Relaxed structures: P-3m1 Ag2F(10-10) on Fm-3m Cu(100)

2 cells of Ag2F(10-10) on 5 of Cu(100), with [1-210] along [01-3]; the film is strained by −1.2% and −5.0% in the plane and +4.2% along its normal. The learned potential PET-MAD placed the film on the substrate, for up to three pairs of terminations. DFT then relaxed up to 6 Å on each side of the interface, with the rest of the substrate held and the rest of the film rigid, and the same atoms of each slab alone.

The interface (20 Ag, 35 Cu and 10 F atoms), relaxed in r2SCAN+rVV10:
65
Lattice="2.5239 5.0479 0 -5.0479 2.5239 0 0 0 38.4" pbc="T T F"
Cu -2.524 2.523 6.91
Cu 0 2.523 6.91
Cu -2.524 5.047 6.91
Cu 0 5.047 6.91
Cu -2.524 7.57 6.91
Cu -1.263 1.261 8.627
Cu -3.787 3.784 8.627
Cu -1.263 3.784 8.627
Cu 1.261 3.784 8.627
Cu -1.263 6.308 8.627
Cu 0.001 0.001 10.405
Cu -2.523 2.525 10.405
Cu 0.001 2.525 10.405
Cu -2.523 5.049 10.405
Cu 0.001 5.049 10.405
Cu -1.262 1.262 12.159
Cu -3.786 3.786 12.159
Cu -1.262 3.786 12.159
Cu 1.262 3.786 12.159
Cu -1.262 6.31 12.159
Cu -2.526 2.518 13.924
Cu -0.003 2.523 13.947
Cu -0.005 5.042 13.932
Cu 2.519 5.045 13.935
Cu -2.53 5.053 13.929
Cu -1.288 1.25 15.699
Cu -3.78 3.757 15.694
Cu -1.277 3.813 15.704
Cu 1.27 3.789 15.723
Cu -1.28 6.302 15.735
Cu 0.01 2.5 17.34
Cu -2.535 2.508 17.427
Cu 2.5 5.024 17.511
Cu -2.547 5.05 17.529
Cu -0.023 5.057 17.496
F -2.38 3.442 19.221
Ag -1 1.446 19.445
Ag 0.984 3.621 19.434
F -0.735 5.527 19.537
Ag -4.084 2.482 20.529
Ag -2.413 4.894 21.14
Ag 0.004 2.229 21.928
Ag 1.204 4.807 21.975
F -2.409 1.907 22.282
F -0.935 4.274 22.877
Ag -1.872 6.345 23.634
Ag -3.15 3.762 23.687
Ag -0.709 0.998 24.565
Ag 0.604 3.494 24.62
F -1.638 3.026 25.488
F -0.376 5.55 25.488
Ag -3.792 2.569 26.367
Ag -2.53 5.093 26.367
Ag -0.105 2.295 27.276
Ag 1.157 4.819 27.276
F -2.084 1.714 28.452
F -0.822 4.238 28.452
Ag -3.163 3.823 28.897
Ag -1.901 6.347 28.897
Ag -0.531 0.93 30.249
Ag 0.731 3.454 30.249
Ag -3.355 2.337 31.293
Ag -2.093 4.861 31.293
F -1.112 2.801 31.548
F 0.15 5.324 31.548

The strained slab of P-3m1 Ag2F(10-10) alone (20 Ag and 10 F atoms), relaxed in r2SCAN+rVV10:
30
Lattice="2.5239 5.0479 0 -5.0479 2.5239 0 0 0 25.6" pbc="T T F"
F -2.123 3.268 6.721
F -0.861 5.793 6.721
Ag -1.142 1.2 6.998
Ag 0.12 3.724 6.998
Ag -3.967 2.614 8.021
Ag -2.705 5.138 8.021
Ag -0.071 2.243 9.377
Ag 1.191 4.767 9.377
F -2.418 1.841 9.855
F -1.156 4.365 9.855
Ag -3.149 3.787 10.99
Ag -1.887 6.311 10.99
Ag -0.702 0.979 11.921
Ag 0.56 3.503 11.921
F -1.644 3.013 12.817
F -0.382 5.537 12.817
Ag -3.798 2.557 13.695
Ag -2.536 5.08 13.695
Ag -0.112 2.283 14.605
Ag 1.15 4.806 14.605
F -2.09 1.702 15.781
F -0.828 4.226 15.781
Ag -3.169 3.811 16.226
Ag -1.907 6.334 16.226
Ag -0.537 0.917 17.577
Ag 0.725 3.441 17.577
Ag -3.361 2.325 18.622
Ag -2.099 4.848 18.622
F -1.118 2.788 18.877
F 0.144 5.312 18.877
